Relaxed structures from a DFT study of Mg on Al's site in YAl3N4 (Cm)

They can include metastable forms and reference structures, such as a clean host or a free molecule. Learned potentials proposed many of the starting structures, and made any amorphous part.

A periodic cell (Al26MgN36Y9, charge -1), relaxed in r2SCAN:
72
Lattice="0 -9.8123 0 9.1326 0 5.0285 -8.6343 -4.9061 5.0669" pbc="T T T"
Y 0.022 0.001 0.011
N 0.152 -8.162 1.342
N 0.154 -4.908 1.33
N 0.153 -1.648 1.34
Al 1.869 -8.143 2.085
Al 1.861 -4.905 2.067
Al 1.868 -1.665 2.086
Al -1.359 -8.183 2.427
Al -1.327 -4.909 2.446
Al -1.358 -1.636 2.425
N -1.353 -9.816 3.342
N 4.721 -8.186 3.406
N -1.213 -6.547 3.42
N 4.709 -4.909 3.426
N -1.213 -3.271 3.42
N 4.721 -1.633 3.407
N 1.388 -8.041 3.911
N 1.269 -4.903 3.928
N 1.389 -1.765 3.912
N -4.634 -9.81 3.968
N -4.614 -6.535 3.967
N 7.188 -6.548 3.964
N -4.613 -3.273 3.967
N 7.189 -3.261 3.964
Al 0.42 -6.534 4.437
Al 0.42 -3.272 4.437
Al -5.506 -11.449 4.483
Mg 0.419 -9.81 4.484
Al -5.506 -8.172 4.483
Al 6.318 -8.18 4.455
Al -5.508 -4.904 4.484
Al 6.315 -4.905 4.469
Al 6.318 -1.63 4.454
Y -2.704 -9.813 5.043
Y 3.247 -8.177 5.045
Y 3.186 -4.907 5.016
Y -2.682 -3.271 5.049
Y 3.249 -1.643 5.045
Y -2.681 -6.543 5.05
N -2.555 -11.449 6.401
N 3.351 -9.816 6.408
N -2.554 -8.177 6.402
N 3.358 -6.523 6.389
N -2.555 -4.907 6.397
N 3.357 -3.292 6.389
N -5.794 -11.433 6.497
N -5.794 -8.189 6.497
N 5.997 -8.161 6.466
N 0.106 -6.543 6.518
N -5.817 -4.905 6.512
N 6.034 -4.905 6.5
N 0.104 -3.268 6.519
N 5.998 -1.65 6.465
N 0.092 -9.811 6.708
Al 5.078 -9.812 7.135
Al 5.063 -6.53 7.12
Al -0.85 -4.906 7.142
Al 5.062 -3.28 7.12
Al -0.861 -11.432 7.17
Al -0.859 -8.19 7.17
Al -4.042 -11.451 7.502
Al 1.871 -9.815 7.523
Al -4.042 -8.18 7.501
Al 1.878 -6.542 7.497
Al -4.051 -4.91 7.491
Al 1.877 -3.277 7.495
N 2.025 -11.469 8.494
N 2.024 -8.163 8.495
N 2.009 -4.909 8.487
N -1.414 -4.904 9.015
Y 0.502 -11.447 10.074
Y 0.503 -8.179 10.078

A periodic cell (Al26MgN36Y9, charge +1, atomic moments summing to 1.5 μB), relaxed in r2SCAN:
72
Lattice="0 -9.8123 0 9.1326 0 5.0285 -8.6343 -4.9061 5.0669" pbc="T T T"
Y 0.006 -9.814 0.047
N 0.16 -4.923 1.286
N 0.179 -1.668 1.35
N 0.184 -8.155 1.384
Al 1.927 -8.156 2.049
Al 1.857 -4.907 2.065
Al 1.9 -1.655 2.074
Al -1.38 -8.124 2.399
Al -1.332 -4.908 2.403
Al -1.372 -1.694 2.384
N -1.56 -9.818 3.212
N -1.203 -6.523 3.414
N 4.714 -4.904 3.417
N -1.195 -3.293 3.405
N 4.649 -8.175 3.471
N 4.673 -1.639 3.453
N 1.287 -8.06 3.844
N 1.295 -4.901 3.923
N 1.332 -1.734 3.883
N -4.751 -9.808 3.957
N 7.206 -9.807 3.975
N -4.587 -6.507 3.965
N -4.58 -3.3 3.97
Mg 0.254 -9.831 4.338
Al 0.398 -6.488 4.439
Al 6.327 -4.905 4.439
Al 0.417 -3.291 4.429
Al 6.29 -8.166 4.461
Al -5.503 -4.904 4.483
Al 6.303 -1.644 4.455
Al -5.461 -11.558 4.593
Al -5.466 -8.06 4.597
Y -2.665 -6.508 5.05
Y 3.218 -4.907 5.022
Y -2.651 -3.298 5.046
Y 3.177 -11.433 5.075
Y -2.768 -9.811 5.053
Y 3.12 -8.209 5.072
N -2.625 -11.476 6.383
N -0.339 -9.809 6.427
N 3.617 -9.803 6.373
N -2.624 -8.147 6.377
N 6.063 -8.098 6.443
N 3.354 -6.551 6.373
N -2.556 -4.901 6.445
N 3.359 -3.28 6.386
N 6.059 -1.714 6.438
N -5.786 -11.445 6.525
N -5.794 -8.177 6.527
N 0.109 -6.543 6.516
N -5.8 -4.908 6.511
N 6.03 -4.909 6.471
N 0.107 -3.261 6.52
Al -0.933 -11.49 7.149
Al 5.369 -9.812 7.101
Al -0.933 -8.129 7.146
Al 5.069 -6.529 7.098
Al 5.074 -3.289 7.103
Al -0.851 -4.899 7.179
Al -4.063 -11.457 7.537
Al -4.064 -8.168 7.529
Al 1.89 -6.532 7.502
Al -4.052 -4.906 7.531
Al 1.888 -3.278 7.499
Al 2.717 -9.809 7.931
N 2.111 -11.469 8.514
N 2.11 -8.15 8.515
N 1.995 -4.905 8.505
N -1.437 -11.46 9.001
N -1.433 -8.163 8.997
Y 0.52 -11.466 10.036
Y 0.52 -8.186 10.035

A periodic cell (Al26MgN36Y9, atomic moments summing to 0.7 μB), relaxed in r2SCAN:
72
Lattice="0 -9.8123 0 9.1326 0 5.0285 -8.6343 -4.9061 5.0669" pbc="T T T"
Y 0.013 -9.814 0.029
N 0.161 -8.145 1.328
N 0.153 -4.909 1.29
N 0.161 -1.669 1.327
Al 1.855 -8.156 2.102
Al 1.842 -4.905 2.075
Al 1.854 -1.654 2.102
Al -1.362 -8.129 2.379
Al -1.323 -4.908 2.415
Al -1.362 -1.684 2.379
N -1.539 -9.813 3.211
N 4.694 -8.173 3.43
N -1.2 -6.53 3.408
N 4.706 -4.905 3.42
N -1.199 -3.285 3.406
N 4.695 -1.635 3.427
N 1.346 -8.075 3.921
N 1.283 -4.904 3.932
N 1.347 -1.734 3.922
N -4.736 -9.812 3.972
N -4.586 -6.512 3.977
N -4.583 -3.3 3.978
Mg 0.307 -9.811 4.365
Al 6.31 -8.168 4.446
Al 0.425 -6.535 4.426
Al 6.314 -4.906 4.448
Al 0.425 -3.276 4.426
Al 6.31 -1.643 4.443
Al -5.504 -4.905 4.496
Al -5.466 -11.553 4.607
Al -5.47 -8.071 4.606
Y -2.749 -9.81 5.033
Y -2.656 -6.504 5.037
Y 3.201 -4.91 5.023
Y -2.653 -3.302 5.037
Y 3.218 -11.435 5.063
Y 3.215 -8.198 5.065
N -2.64 -11.47 6.369
N -0.376 -9.81 6.426
N 3.593 -9.817 6.383
N -2.641 -8.15 6.367
N 6.053 -8.102 6.434
N 3.364 -6.533 6.386
N -2.559 -4.903 6.425
N 3.364 -3.286 6.386
N 6.055 -1.711 6.431
N -5.807 -11.449 6.539
N -5.808 -8.175 6.54
N 0.1 -6.549 6.527
N -5.822 -4.905 6.519
N 6.034 -4.906 6.481
N 0.099 -3.262 6.526
Al -0.942 -11.485 7.143
Al 5.338 -9.813 7.096
Al -0.944 -8.136 7.143
Al 5.073 -6.526 7.109
Al 5.074 -3.287 7.108
Al -0.855 -4.905 7.167
Al -4.078 -11.453 7.522
Al -4.078 -8.17 7.521
Al 1.894 -6.538 7.498
Al -4.062 -4.904 7.51
Al 1.895 -3.274 7.496
Al 2.714 -9.813 7.932
N 2.113 -11.478 8.523
N 2.11 -8.15 8.523
N 2.008 -4.906 8.494
N -1.443 -11.449 8.996
N -1.445 -8.173 8.996
N -1.421 -4.904 9.029
Y 0.512 -11.449 10.038
Y 0.51 -8.18 10.039

A periodic cell (Al26MgN36Y9, charge -1), relaxed in r2SCAN:
72
Lattice="0 -9.8123 0 9.1326 0 5.0285 -8.6343 -4.9061 5.0669" pbc="T T T"
N 0.109 -8.155 1.339
N 0.108 -1.665 1.34
N 0.151 -4.91 1.354
Al 1.827 -8.19 2.061
Al 1.858 -4.908 2.083
Al 1.826 -1.628 2.06
Al -1.348 -8.171 2.459
Al -1.333 -4.909 2.459
Al -1.349 -1.646 2.46
N -1.213 -9.814 3.44
N -1.207 -6.54 3.445
N 4.735 -4.906 3.41
N -1.207 -3.277 3.445
N 4.721 -8.052 3.519
N 4.722 -1.767 3.522
N 1.276 -8.18 3.934
N 1.275 -1.634 3.933
N -4.63 -9.812 3.975
N -4.647 -6.537 3.965
N 1.303 -4.907 3.958
N -4.647 -3.28 3.968
Al 6.344 -4.909 4.439
Al -5.515 -11.452 4.481
Al 0.4 -9.814 4.456
Al -5.519 -8.175 4.478
Al 6.329 -8.16 4.465
Al 0.405 -6.543 4.469
Al -5.554 -4.909 4.481
Al 0.404 -3.273 4.469
Al 6.332 -1.651 4.465
Y 3.199 -8.176 5.038
Y 3.244 -4.91 5.029
Y 3.193 -1.641 5.041
Y -8.611 -11.44 5.06
Y -2.7 -9.817 5.056
Y -8.611 -8.191 5.061
Y -2.715 -6.536 5.056
Y -8.602 -4.911 5.084
Y -2.711 -3.278 5.054
N -2.448 -4.909 6.318
N -2.547 -11.444 6.402
N 3.376 -9.814 6.39
N -2.548 -8.183 6.399
N 3.364 -6.536 6.383
N -5.986 -4.909 6.418
N 3.366 -3.285 6.383
N -5.82 -11.451 6.516
N 0.119 -9.812 6.504
N -5.82 -8.179 6.514
N 6.033 -8.176 6.526
N 0.138 -6.559 6.508
N 6.031 -4.909 6.494
N 0.141 -3.256 6.508
N 6.031 -1.643 6.525
Al -0.842 -11.452 7.136
Al 5.071 -9.815 7.131
Al -0.845 -8.174 7.137
Al 5.06 -6.544 7.129
Al -0.822 -4.906 7.135
Al 5.061 -3.274 7.132
Al -4.029 -11.441 7.524
Al 1.891 -9.816 7.489
Al -4.029 -8.186 7.52
Al 1.884 -6.543 7.483
Mg -4.043 -4.91 7.528
Al 1.886 -3.272 7.484
N 2.013 -11.449 8.475
N 2.01 -8.181 8.471
N 1.98 -4.908 8.45
N -1.386 -11.436 9.008
N -1.39 -8.189 9.009
N -1.413 -4.904 9.018

A periodic cell (Al26MgN36Y9, charge +1), relaxed in r2SCAN:
72
Lattice="0 -9.8123 0 9.1326 0 5.0285 -8.6343 -4.9061 5.0669" pbc="T T T"
Y -0.082 -9.813 0.118
N 0.153 -8.153 1.383
N 0.15 -4.907 1.406
N 0.153 -1.661 1.384
Al 1.869 -8.123 2.094
Al 1.87 -4.906 2.112
Al 1.868 -1.687 2.093
Al -1.325 -8.141 2.524
Al -1.356 -4.906 2.49
Al -1.325 -1.67 2.524
Mg 5.045 -9.811 2.88
N -1.209 -9.811 3.444
N 4.793 -4.907 3.375
N -1.297 -6.51 3.547
N -1.297 -3.3 3.545
N 4.77 -7.981 3.593
N 4.771 -1.832 3.592
N 1.267 -8.16 3.942
N -4.646 -6.591 3.878
N -4.645 -3.22 3.88
N 1.268 -1.648 3.94
N -4.568 -9.811 3.962
N 1.305 -4.904 3.981
Al 0.403 -9.811 4.446
Al -5.481 -8.208 4.45
Al -5.456 -4.906 4.43
Al 6.387 -4.905 4.431
Al -5.481 -11.416 4.451
Al 6.368 -8.05 4.517
Al 0.384 -6.53 4.474
Al 0.384 -3.28 4.472
Al 6.368 -1.761 4.517
Y 3.196 -8.172 5.041
Y 3.289 -4.91 4.997
Y 3.195 -1.647 5.041
Y -8.557 -11.425 5.088
Y -2.66 -9.815 5.076
Y -8.556 -8.201 5.088
Y -2.864 -6.407 5.181
Y -2.86 -3.411 5.18
N -4.371 -4.905 6.1
N -2.547 -11.537 6.366
N 3.413 -9.816 6.383
N -2.546 -8.094 6.366
N 3.398 -6.528 6.367
N -5.894 -4.904 6.423
N 3.398 -3.292 6.368
N -5.795 -11.439 6.515
N 0.114 -9.813 6.48
N -5.794 -8.184 6.514
N 6.109 -8.174 6.498
N 0.16 -6.565 6.496
N 6.058 -4.906 6.467
N 0.162 -3.248 6.496
N 6.111 -1.639 6.499
Al -0.824 -11.455 7.124
Al 5.123 -9.813 7.114
Al -0.824 -8.171 7.124
Al 5.113 -6.558 7.089
Al 5.114 -3.255 7.09
Al -0.169 -4.906 7.365
Al -4.021 -11.435 7.518
Al 1.907 -9.814 7.47
Al -4.021 -8.192 7.517
Al 1.969 -6.605 7.491
Al 1.969 -3.21 7.492
N 1.771 -4.908 8.396
N 2.033 -11.421 8.472
N 2.034 -8.207 8.47
N -1.477 -4.906 8.816
N -1.319 -11.417 8.992
N -1.319 -8.205 8.993

A periodic cell (Al26MgN36Y9, charge +3, atomic moments summing to 1.4 μB), relaxed in r2SCAN:
72
Lattice="0 -9.8123 0 9.1326 0 5.0285 -8.6343 -4.9061 5.0669" pbc="T T T"
Y -0.116 -9.82 0.128
N 0.146 -8.145 1.38
N 0.145 -4.907 1.416
N 0.143 -1.674 1.382
Al 1.864 -4.907 2.114
Al 1.787 -7.996 2.162
Al 1.784 -1.816 2.164
Al -1.332 -8.146 2.524
Al -1.358 -4.908 2.493
Al -1.334 -1.672 2.526
Mg 5.114 -9.817 2.954
N -1.189 -9.814 3.431
N 4.79 -4.908 3.369
N 4.784 -7.993 3.538
N 4.784 -1.826 3.55
N -1.298 -6.523 3.566
N -1.302 -3.296 3.57
N -4.598 -6.551 3.912
N -4.595 -3.254 3.916
N -4.568 -9.809 3.954
N 1.277 -8.145 3.974
N 1.309 -4.905 3.987
N 1.273 -1.665 3.974
Al -5.508 -4.903 4.095
Al 6.386 -4.906 4.422
Al -5.474 -11.419 4.452
Al 0.414 -9.811 4.461
Al -5.475 -8.199 4.452
Al 6.375 -8.019 4.502
Al 0.39 -6.519 4.494
Al 0.387 -3.294 4.496
Al 6.377 -1.796 4.51
Y -2.654 -9.812 5.05
Y 3.229 -8.156 5.041
Y 3.3 -4.907 5.008
Y 3.222 -1.66 5.045
Y -8.558 -11.415 5.074
Y -8.558 -8.209 5.072
Y -2.781 -6.388 5.197
Y -2.782 -3.422 5.205
N -4.628 -4.915 6.192
N -2.542 -11.534 6.343
N -2.544 -8.088 6.344
N 3.42 -9.814 6.361
N 3.407 -6.52 6.401
N 3.409 -3.298 6.406
N -5.798 -11.439 6.521
N 0.119 -9.811 6.477
N -5.8 -8.184 6.523
N 6.114 -8.172 6.48
N 0.146 -6.554 6.498
N -5.897 -4.907 6.513
N 6.069 -4.907 6.468
N 0.147 -3.258 6.501
N 6.113 -1.641 6.486
Al -0.819 -11.435 7.119
Al 5.122 -9.812 7.105
Al -0.821 -8.187 7.12
Al 5.144 -6.557 7.081
Al 5.145 -3.254 7.085
Al -0.187 -4.907 7.363
Al 1.933 -12.987 7.465
Al -4.021 -11.419 7.503
Al 1.922 -9.812 7.461
Al -4.022 -8.205 7.505
Al 1.933 -6.637 7.464
N 1.791 -4.906 8.402
N 2.047 -11.419 8.468
N 2.048 -8.204 8.467
N -1.481 -4.906 8.799
N -1.318 -11.406 8.977
N -1.318 -8.218 8.978

A periodic cell (Al26MgN36Y9, atomic moments summing to 0.6 μB), relaxed in r2SCAN:
72
Lattice="0 -9.8123 0 9.1326 0 5.0285 -8.6343 -4.9061 5.0669" pbc="T T T"
Y -0.008 -9.814 0.004
N 0.129 -8.179 1.354
N 0.154 -4.907 1.411
N 0.13 -1.636 1.354
Al 1.845 -8.143 2.083
Al 1.874 -4.906 2.113
Al 1.845 -1.667 2.081
Al -1.328 -8.156 2.512
Al -1.353 -4.907 2.497
Al -1.328 -1.656 2.512
Mg 5.071 -9.81 2.831
N 4.793 -4.906 3.379
N -1.215 -9.812 3.46
N -1.284 -6.523 3.534
N -1.284 -3.288 3.532
N 4.778 -7.988 3.601
N 4.778 -1.822 3.6
N 1.26 -8.163 3.937
N -4.61 -6.602 3.877
N -4.609 -3.21 3.876
N 1.26 -1.647 3.935
N -4.575 -9.812 3.967
N 1.308 -4.905 3.983
Al -5.471 -11.433 4.442
Al -5.472 -8.193 4.443
Al -5.437 -4.906 4.429
Al 6.389 -4.906 4.439
Al 0.4 -9.812 4.451
Al 6.371 -8.064 4.536
Al 0.383 -6.532 4.479
Al 0.383 -3.28 4.478
Al 6.371 -1.747 4.537
Y 3.192 -8.176 5.036
Y 3.291 -4.91 5.005
Y 3.19 -1.642 5.035
Y -8.549 -11.427 5.092
Y -2.67 -9.814 5.091
Y -8.549 -8.2 5.093
Y -2.837 -6.398 5.196
Y -2.835 -3.418 5.195
N -4.417 -4.901 6.107
N -2.531 -11.528 6.388
N 3.413 -9.816 6.385
N -2.531 -8.101 6.389
N 3.399 -6.535 6.358
N -5.965 -4.904 6.427
N 3.399 -3.283 6.357
N -5.799 -11.447 6.521
N 0.126 -9.814 6.491
N -5.798 -8.177 6.52
N 6.099 -8.177 6.508
N 0.183 -6.567 6.519
N 6.059 -4.906 6.469
N 0.184 -3.249 6.518
N 6.101 -1.635 6.509
Al -0.811 -11.456 7.136
Al 5.119 -9.812 7.121
Al -0.812 -8.172 7.137
Al 5.109 -6.563 7.097
Al -0.559 -4.908 7.142
Al 5.11 -3.25 7.096
Al -4.014 -11.444 7.526
Al 1.916 -9.814 7.48
Al -4.014 -8.181 7.527
Al 1.967 -6.555 7.503
Al 1.968 -3.261 7.504
N 2.037 -11.435 8.47
N 2.037 -8.194 8.47
N 1.994 -4.909 8.468
N -1.489 -4.905 8.865
N -1.316 -11.42 9.008
N -1.317 -8.203 9.009

A periodic cell (Al26MgN36Y9, charge +2, atomic moments summing to 0.7 μB), relaxed in r2SCAN:
72
Lattice="0 -9.8123 0 9.1326 0 5.0285 -8.6343 -4.9061 5.0669" pbc="T T T"
Y -0.096 -9.817 0.114
N 0.156 -8.155 1.379
N 0.147 -4.906 1.412
N 0.155 -1.66 1.38
Al 1.831 -8.065 2.13
Al 1.865 -4.906 2.118
Al 1.831 -1.744 2.128
Al -1.327 -8.151 2.52
Al -1.359 -4.907 2.486
Al -1.327 -1.664 2.523
Mg 5.093 -9.814 2.929
N -1.204 -9.812 3.443
N 4.796 -4.905 3.37
N 4.77 -7.983 3.568
N -1.295 -6.519 3.551
N -1.297 -3.298 3.552
N 4.771 -1.829 3.575
N -4.63 -6.571 3.903
N -4.632 -3.24 3.904
N -4.568 -9.811 3.964
N 1.273 -8.158 3.957
N 1.308 -4.905 3.986
N 1.27 -1.654 3.955
Al -5.515 -4.907 4.332
Al -5.478 -11.419 4.449
Al 6.389 -4.906 4.428
Al 0.405 -9.812 4.457
Al -5.478 -8.203 4.45
Al 6.367 -8.035 4.514
Al 0.39 -6.527 4.486
Al 0.388 -3.287 4.486
Al 6.369 -1.777 4.518
Y 3.21 -8.165 5.047
Y 3.298 -4.912 5.001
Y 3.204 -1.653 5.048
Y -8.558 -11.413 5.084
Y -2.66 -9.811 5.072
Y -8.556 -8.21 5.082
Y -2.82 -6.395 5.165
Y -2.822 -3.415 5.167
N -4.457 -4.905 6.144
N -2.548 -11.548 6.351
N 3.414 -9.816 6.38
N -2.548 -8.074 6.352
N 3.403 -6.525 6.382
N -5.861 -4.912 6.362
N 3.403 -3.295 6.382
N -5.797 -11.442 6.518
N 0.108 -9.812 6.477
N -5.797 -8.182 6.519
N 6.11 -8.174 6.493
N 0.156 -6.561 6.494
N 6.059 -4.906 6.473
N 0.156 -3.251 6.496
N 6.112 -1.641 6.497
Al -0.824 -11.451 7.12
Al 5.121 -9.815 7.116
Al -0.825 -8.171 7.122
Al 5.121 -6.556 7.093
Al 5.12 -3.257 7.095
Al -0.175 -4.907 7.363
Al -4.021 -11.425 7.51
Al 1.908 -9.813 7.471
Al -4.02 -8.196 7.511
Al 1.954 -6.614 7.481
Al 1.955 -3.2 7.482
N 1.779 -4.907 8.396
N 2.036 -11.422 8.472
N 2.038 -8.204 8.47
N -1.479 -4.905 8.812
N -1.32 -11.414 8.986
N -1.319 -8.209 8.986

A periodic cell (Al26MgN36Y9, charge -1), relaxed in r2SCAN:
72
Lattice="0 -9.8123 0 9.1326 0 5.0285 -8.6343 -4.9061 5.0669" pbc="T T T"
N 0.139 -8.176 1.333
N 0.158 -4.907 1.335
N 0.141 -1.64 1.334
Al 1.847 -8.183 2.07
Al 1.86 -4.905 2.085
Al 1.849 -1.628 2.07
Al -1.336 -8.178 2.453
Al -1.314 -4.911 2.459
Al -1.334 -1.643 2.453
N -1.208 -9.817 3.437
N 4.695 -8.176 3.445
N -1.191 -6.544 3.434
N 4.712 -4.91 3.431
N -1.191 -3.277 3.433
N 4.695 -1.643 3.448
N 1.296 -8.192 3.917
N 1.295 -4.904 3.948
N 1.296 -1.615 3.916
N -4.624 -9.812 3.981
N -4.638 -6.54 3.973
N -4.637 -3.271 3.973
N 7.151 -9.811 4.096
Al -5.512 -11.448 4.49
Al 0.407 -9.81 4.456
Al -5.511 -8.176 4.491
Al 6.308 -8.184 4.491
Al 0.417 -6.564 4.471
Al -5.523 -4.905 4.483
Al 6.327 -4.905 4.456
Al 0.418 -3.245 4.471
Al 6.309 -1.627 4.492
Y 3.195 -11.453 5.046
Y 3.196 -8.177 5.046
Y -2.697 -6.55 5.047
Y 3.219 -4.908 5.043
Y -2.696 -3.267 5.049
Y -2.693 -9.813 5.061
N -2.678 -4.909 6.347
N 0.199 -12.944 6.439
N -2.562 -11.447 6.413
N 3.365 -9.815 6.394
N -2.56 -8.181 6.414
N 0.202 -6.679 6.439
N 3.381 -6.541 6.388
N 3.383 -3.275 6.389
N -5.812 -11.449 6.525
N 0.114 -9.812 6.509
N -5.811 -8.175 6.526
N 6.019 -8.164 6.539
N -5.85 -4.904 6.514
N 6.042 -4.908 6.509
N 6.02 -1.648 6.539
Al -0.835 -11.443 7.12
Al 5.069 -9.813 7.139
Al -0.833 -8.179 7.119
Al 5.07 -6.54 7.14
Mg -0.808 -4.907 7.145
Al 5.072 -3.274 7.139
Al -4.042 -11.457 7.519
Al 1.879 -9.816 7.499
Al -4.04 -8.174 7.52
Al 1.877 -6.566 7.474
Al -4.07 -4.911 7.509
Al 1.876 -3.254 7.471
N 2.016 -11.446 8.49
N 2.017 -8.188 8.491
N 1.991 -4.909 8.451
N -1.429 -11.45 9.008
N -1.43 -8.171 9.008
Y 0.505 -11.449 10.083
Y 0.504 -8.176 10.081
Y 0.495 -4.908 10.081

A periodic cell (Al26MgN36Y9, charge +1), relaxed in r2SCAN:
72
Lattice="0 -9.8123 0 9.1326 0 5.0285 -8.6343 -4.9061 5.0669" pbc="T T T"
N 0.13 -8.229 1.263
N 0.127 -1.587 1.264
N 0.123 -4.907 1.384
Al 1.846 -8.197 2.024
Al 1.844 -1.617 2.024
Al 1.842 -4.907 2.091
Al -1.32 -8.168 2.454
Al -1.358 -4.907 2.485
Al -1.321 -1.645 2.455
Al 4.455 -9.814 2.619
N -1.222 -9.813 3.403
N 4.712 -4.908 3.411
N 4.572 -8.105 3.466
N -1.282 -6.55 3.512
N -1.282 -3.266 3.513
N 4.57 -1.712 3.466
N 1.262 -8.197 3.846
N 1.26 -1.615 3.847
N -4.59 -9.812 3.935
N -4.556 -6.518 4.04
N 1.3 -4.906 3.963
N -4.559 -3.295 4.04
Al 0.395 -9.812 4.396
Al 6.205 -8.06 4.4
Al 0.413 -6.583 4.422
Al 6.341 -4.907 4.427
Al 0.412 -3.231 4.423
Al 6.204 -1.754 4.398
Al -5.468 -11.445 4.49
Al -5.469 -8.18 4.491
Al -5.549 -4.907 4.496
Y 8.813 -9.814 4.946
Y -2.683 -9.814 5.021
Y 3.09 -11.491 5.098
Y -8.605 -11.429 5.061
Y -8.604 -8.197 5.059
Y 3.092 -8.132 5.098
Y 3.248 -4.906 5.077
Y -2.656 -6.399 5.288
Y -2.659 -3.409 5.286
N 0.29 -12.886 6.39
N -2.568 -11.475 6.386
N 3.38 -9.812 6.358
N -2.569 -8.15 6.385
N 6.078 -8.186 6.435
N 0.29 -6.743 6.388
N 6.078 -1.627 6.436
N -5.837 -11.439 6.494
N 0.129 -9.813 6.479
N -5.836 -8.188 6.494
N 3.437 -6.516 6.452
N -5.754 -4.908 6.518
N 6.071 -4.906 6.486
N 3.436 -3.293 6.453
Mg -0.306 -4.908 7.022
Al -0.798 -11.424 7.088
Al 5.093 -9.812 7.079
Al -0.799 -8.203 7.089
N -2.344 -4.91 7.123
Al 5.139 -6.529 7.17
Al 5.138 -3.282 7.17
Al 1.934 -13.027 7.512
Al -4.107 -11.422 7.486
Al 1.921 -9.812 7.506
Al -4.106 -8.206 7.486
Al 1.933 -6.598 7.51
N 2.051 -11.428 8.503
N 2.051 -8.197 8.501
N 1.862 -4.908 8.506
N -1.763 -4.907 8.583
N -1.401 -11.446 8.96
N -1.402 -8.179 8.96

A periodic cell (Al26MgN36Y9, charge +3, atomic moments summing to 1.4 μB), relaxed in r2SCAN:
72
Lattice="0 -9.8123 0 9.1326 0 5.0285 -8.6343 -4.9061 5.0669" pbc="T T T"
Y 0.033 -9.816 0.173
N 0.097 -4.95 1.347
N 0.105 -8.087 1.378
N 0.125 -1.726 1.383
Al 1.788 -8.101 2.108
Al 1.798 -4.928 2.087
Al 1.809 -1.743 2.099
Al -1.416 -1.645 2.402
Al -1.389 -8.177 2.46
Al -1.383 -4.983 2.451
Al 4.193 -9.783 2.606
N 4.721 -8.188 3.301
N 4.712 -1.549 3.341
N -1.199 -9.847 3.384
N -1.417 -3.291 3.372
N 4.643 -4.862 3.457
N -1.317 -6.604 3.564
N 1.333 -8.229 3.949
N 1.179 -4.935 3.945
N -4.862 -3.339 3.938
N -4.615 -9.839 3.966
N 1.26 -1.713 3.956
N 7.254 -9.828 4.074
N -4.504 -6.571 4.09
Al 0.278 -3.301 4.197
Al 0.404 -9.86 4.438
Al 6.333 -8.228 4.432
Al 6.341 -1.612 4.443
Al -5.488 -8.206 4.53
Al 0.39 -6.64 4.49
Al -5.554 -5.081 4.548
Al 6.266 -4.904 4.466
Al -5.566 -11.334 4.601
Y -2.915 -12.913 4.977
Y -2.682 -9.581 4.966
Y 3.205 -1.721 5.039
Y 3.271 -8.188 5.067
Y 3.112 -4.971 5.063
Y -2.578 -6.213 5.318
N -1.35 -4.254 6.156
N -0.5 -3.26 6.157
N -2.714 -11.275 6.285
N 3.328 -9.875 6.35
N -2.539 -7.996 6.411
N 3.446 -6.579 6.436
N 3.469 -3.345 6.355
N 0.07 -9.872 6.509
N -5.825 -8.213 6.54
N 6.003 -8.21 6.49
N 0.3 -6.782 6.46
N 6.063 -4.978 6.483
N -5.914 -4.93 6.502
N 5.997 -1.66 6.46
N -5.848 -11.433 6.554
Al 5.195 -3.339 7.014
Al -1.078 -11.272 7.123
Al 5.038 -9.851 7.108
Al -0.82 -8.199 7.14
Al 5.131 -6.579 7.181
Al -4.113 -11.364 7.491
Al 1.873 -9.874 7.492
Al -4.062 -8.164 7.491
Al 1.973 -6.722 7.493
Mg -0.144 -5.101 7.519
Al 2.618 -3.309 7.927
N 2.032 -11.472 8.525
N 2.053 -8.271 8.527
N 1.926 -5.005 8.471
N -1.527 -11.456 8.942
N -1.459 -8.191 8.997
Y 0.418 -11.451 10.027
Y 0.48 -8.217 10.078

A periodic cell (Al26MgN36Y9, atomic moments summing to 0.9 μB), relaxed in r2SCAN:
72
Lattice="0 -9.8123 0 9.1326 0 5.0285 -8.6343 -4.9061 5.0669" pbc="T T T"
N 0.128 -8.177 1.336
N 0.142 -4.911 1.342
N 0.128 -1.644 1.335
Al 1.84 -8.182 2.074
Al 1.852 -4.907 2.09
Al 1.84 -1.632 2.074
Al -1.356 -8.191 2.436
Al -1.342 -4.914 2.44
Al -1.355 -1.64 2.437
N -1.207 -9.822 3.427
N 4.701 -8.178 3.425
N -1.189 -6.554 3.412
N 4.711 -4.909 3.416
N -1.19 -3.279 3.413
N 4.704 -1.644 3.426
N 1.309 -8.193 3.925
N 1.31 -1.619 3.925
N -4.619 -9.812 3.985
N -4.615 -6.54 3.986
N 1.304 -4.906 3.955
N -4.616 -3.27 3.985
N 7.165 -9.814 4.111
Al -5.506 -11.449 4.489
Al 0.415 -9.813 4.454
Al -5.504 -8.174 4.489
Al 6.318 -8.185 4.489
Al 0.429 -6.566 4.47
Al -5.51 -4.905 4.479
Al 6.33 -4.907 4.45
Al 0.428 -3.247 4.468
Al 6.321 -1.631 4.495
Y 3.219 -8.176 5.045
Y 3.234 -4.907 5.046
Y 3.22 -1.638 5.045
Y -2.683 -9.804 5.059
Y -2.662 -6.529 5.052
Y -2.663 -3.267 5.054
N 0.174 -12.945 6.433
N -2.575 -11.441 6.409
N 3.349 -9.814 6.394
N -2.575 -8.164 6.409
N 0.176 -6.677 6.434
N 3.371 -6.542 6.393
N -2.693 -4.899 6.371
N 3.371 -3.271 6.392
N -5.831 -11.45 6.521
N 0.095 -9.811 6.505
N -5.83 -8.177 6.52
N 6 -8.169 6.531
N -5.865 -4.909 6.51
N 6.023 -4.91 6.502
N 6 -1.651 6.532
Al -0.843 -11.439 7.125
Al 5.059 -9.815 7.144
Al -0.842 -8.182 7.125
Al 5.066 -6.541 7.147
Al 5.066 -3.276 7.147
Mg -0.801 -4.906 7.167
Al -4.062 -11.453 7.505
Al 1.86 -9.817 7.491
Al -4.063 -8.178 7.504
Al 1.86 -6.567 7.462
Al -4.107 -4.91 7.507
Al 1.859 -3.253 7.461
N 2 -4.912 8.434
N 2.018 -11.448 8.477
N 2.021 -8.186 8.478
N -1.423 -11.452 9.012
N -1.42 -8.174 9.012
Y 0.518 -11.451 10.081
Y 0.52 -8.183 10.081
Y 0.518 -4.909 10.079
